Relaxed surfaces of CsS6Sc4 (P21/m)

Miller indices refer to the conventional cell with roughly a = 6.4 Å, b = 7.4 Å, c = 11.7 Å, beta = 79.1°. A slab's termination, or an adsorbate's site, needn't be the most stable one. Unless it was free, the lattice is the bulk crystal's, which may come from another functional.

A (001) slab (2 Cs, 12 S and 8 Sc atoms), relaxed in r2SCAN:
22
Lattice="6.4352 0 0 0 7.4276 0 0 0 27.7941" pbc="T T F"
Cs 1.112 1.857 8.51
S 3.243 5.571 10.937
S 3.271 1.857 10.958
S 0.03 3.717 10.958
S 0.03 7.424 10.958
Sc 5.403 1.857 12.299
Sc 2.187 3.733 12.271
Sc 5.372 5.571 12.261
Sc 2.187 7.408 12.271
S 4.325 0 13.897
S 1.121 1.857 13.899
S 4.325 3.714 13.897
S 1.093 5.571 13.895
Sc 0.027 0.019 15.523
Sc 3.277 1.857 15.533
Sc 0.027 3.694 15.523
Sc 3.247 5.571 15.495
S 2.184 0.004 16.836
S 2.184 3.71 16.836
S 5.379 5.571 16.836
S 5.406 1.857 16.857
Cs 1.102 5.571 19.284

A (001) slab with Cs2 beyond the crystal's formula (6 Cs, 24 S and 16 Sc atoms), relaxed in r2SCAN:
46
Lattice="7.4276 0 0 0 12.8704 0 0 0 27.9535" pbc="T T F"
Cs 5.571 5.508 8.465
Cs 1.857 9.671 8.549
Cs 1.857 2.883 8.558
S 5.571 0.987 11.004
S 3.73 4.192 11.005
S 7.411 4.192 11.005
S 1.857 7.395 10.992
S 3.719 10.625 11.047
S 7.423 10.625 11.047
S 1.857 0.936 11.066
S 5.571 7.413 11.059
Sc 5.571 11.734 12.34
Sc 3.738 2.031 12.367
Sc 7.404 2.031 12.367
Sc 1.857 5.26 12.364
Sc 5.571 5.256 12.433
Sc 0.01 8.477 12.361
Sc 3.704 8.477 12.361
Sc 1.857 11.689 12.397
S 1.857 3.117 13.961
S 5.571 3.111 13.993
S 0.013 6.337 13.973
S 3.701 6.337 13.973
S 1.857 9.535 13.985
S 5.571 9.563 13.968
S 3.727 12.762 13.98
S 7.415 12.762 13.98
Sc 1.857 0.972 15.52
Sc 5.571 0.968 15.589
Sc 0.024 4.197 15.587
Sc 3.69 4.197 15.587
Sc 1.857 7.364 15.614
Sc 5.571 7.41 15.557
Sc 3.723 10.621 15.592
Sc 7.418 10.621 15.592
S 0.017 2.035 16.949
S 3.697 2.035 16.949
S 1.857 5.241 16.949
S 5.571 5.292 16.887
S 0.005 8.473 16.906
S 3.709 8.473 16.906
S 1.857 11.686 16.894
S 5.571 11.703 16.962
Cs 5.571 3.345 19.395
Cs 5.571 9.427 19.405
Cs 1.857 0.72 19.489

A (001) slab with Cs2 beyond the crystal's formula (4 Cs, 12 S and 8 Sc atoms), relaxed in r2SCAN:
24
Lattice="6.4352 0 0 0 7.4276 0 0 0 27.9535" pbc="T T F"
Cs 0.947 5.571 8.449
Cs 3.46 1.857 8.53
S 5.493 1.857 11.027
S 2.244 3.73 11.017
S 5.45 5.571 11.043
S 2.244 7.412 11.017
Sc 4.399 0.001 12.377
Sc 1.177 1.857 12.385
Sc 4.399 3.713 12.377
Sc 1.164 5.571 12.432
S 0.104 0 13.977
S 3.319 1.857 13.969
S 0.104 3.714 13.977
S 3.324 5.571 13.984
Sc 5.479 1.857 15.522
Sc 2.243 3.715 15.576
Sc 5.466 5.571 15.568
Sc 2.243 7.427 15.576
S 4.399 0.016 16.937
S 1.192 1.857 16.911
S 4.399 3.698 16.937
S 1.15 5.571 16.926
Cs 3.182 5.571 19.423
Cs 5.695 1.857 19.505

A (001) slab with S12Sc8 beyond the crystal's formula (6 Cs, 48 S and 32 Sc atoms), relaxed in r2SCAN:
86
Lattice="7.4276 0 0 0 12.8704 0 0 0 39.2879" pbc="T T F"
Cs 1.857 11.772 8.39
S 5.571 3.17 10.948
S 0.001 6.404 10.948
S 3.713 6.404 10.948
S 1.857 3.163 10.952
S 1.857 9.629 10.97
S 5.571 9.64 10.959
S 3.715 12.835 10.97
S 7.427 12.835 10.97
Sc 3.715 4.253 12.192
Sc 7.426 4.253 12.192
Sc 1.857 7.454 12.214
Sc 5.571 7.475 12.198
Sc 1.857 1.052 12.273
Sc 5.571 1.057 12.254
Sc 3.729 10.689 12.271
Sc 7.413 10.689 12.271
S 3.72 2.116 13.898
S 7.422 2.116 13.898
S 1.857 5.326 13.885
S 5.571 5.327 13.889
S 3.717 8.541 13.893
S 7.425 8.541 13.893
S 1.857 11.767 13.909
S 5.571 11.771 13.912
Sc 1.857 3.172 15.493
Sc 5.571 3.182 15.524
Sc 0 6.406 15.524
Sc 3.714 6.406 15.524
Sc 1.857 9.618 15.5
Sc 5.571 9.624 15.529
Sc 0.002 12.84 15.535
Sc 3.712 12.84 15.535
S 1.857 1.039 16.841
S 5.571 1.056 16.847
S 0.009 4.257 16.842
S 3.705 4.257 16.842
S 1.857 7.466 16.826
S 5.571 7.481 16.835
S 0.008 10.684 16.854
S 3.706 10.684 16.854
Cs 5.571 5.442 19.601
Cs 5.571 11.894 19.604
Cs 1.857 3 19.687
Cs 1.857 9.419 19.684
S 3.723 4.185 22.445
S 7.418 4.185 22.445
S 1.857 7.386 22.441
S 5.571 7.403 22.447
S 3.722 10.629 22.434
S 7.42 10.629 22.434
S 1.857 0.961 22.452
S 5.571 0.976 22.462
Sc 0 2.036 23.764
Sc 3.714 2.036 23.764
Sc 1.857 5.261 23.764
Sc 5.571 5.27 23.795
Sc 3.716 8.472 23.753
Sc 7.426 8.472 23.753
Sc 1.857 11.688 23.759
Sc 5.571 11.694 23.788
S 1.857 3.115 25.399
S 5.571 3.116 25.403
S 0.006 6.326 25.39
S 3.708 6.326 25.39
S 1.857 9.542 25.376
S 5.571 9.546 25.378
S 0.003 12.771 25.395
S 3.711 12.771 25.395
Sc 1.857 7.385 27.033
Sc 5.571 7.39 27.015
Sc 0.015 10.623 27.017
Sc 3.699 10.623 27.017
Sc 1.857 0.967 27.09
Sc 5.571 0.988 27.074
Sc 0.001 4.189 27.096
Sc 3.712 4.189 27.096
S 3.715 2.038 28.34
S 7.427 2.038 28.34
S 1.857 5.272 28.34
S 5.571 5.279 28.336
S 0.001 8.477 28.318
S 3.713 8.477 28.318
S 1.857 11.672 28.329
S 5.571 11.683 28.318
Cs 5.571 9.541 30.898
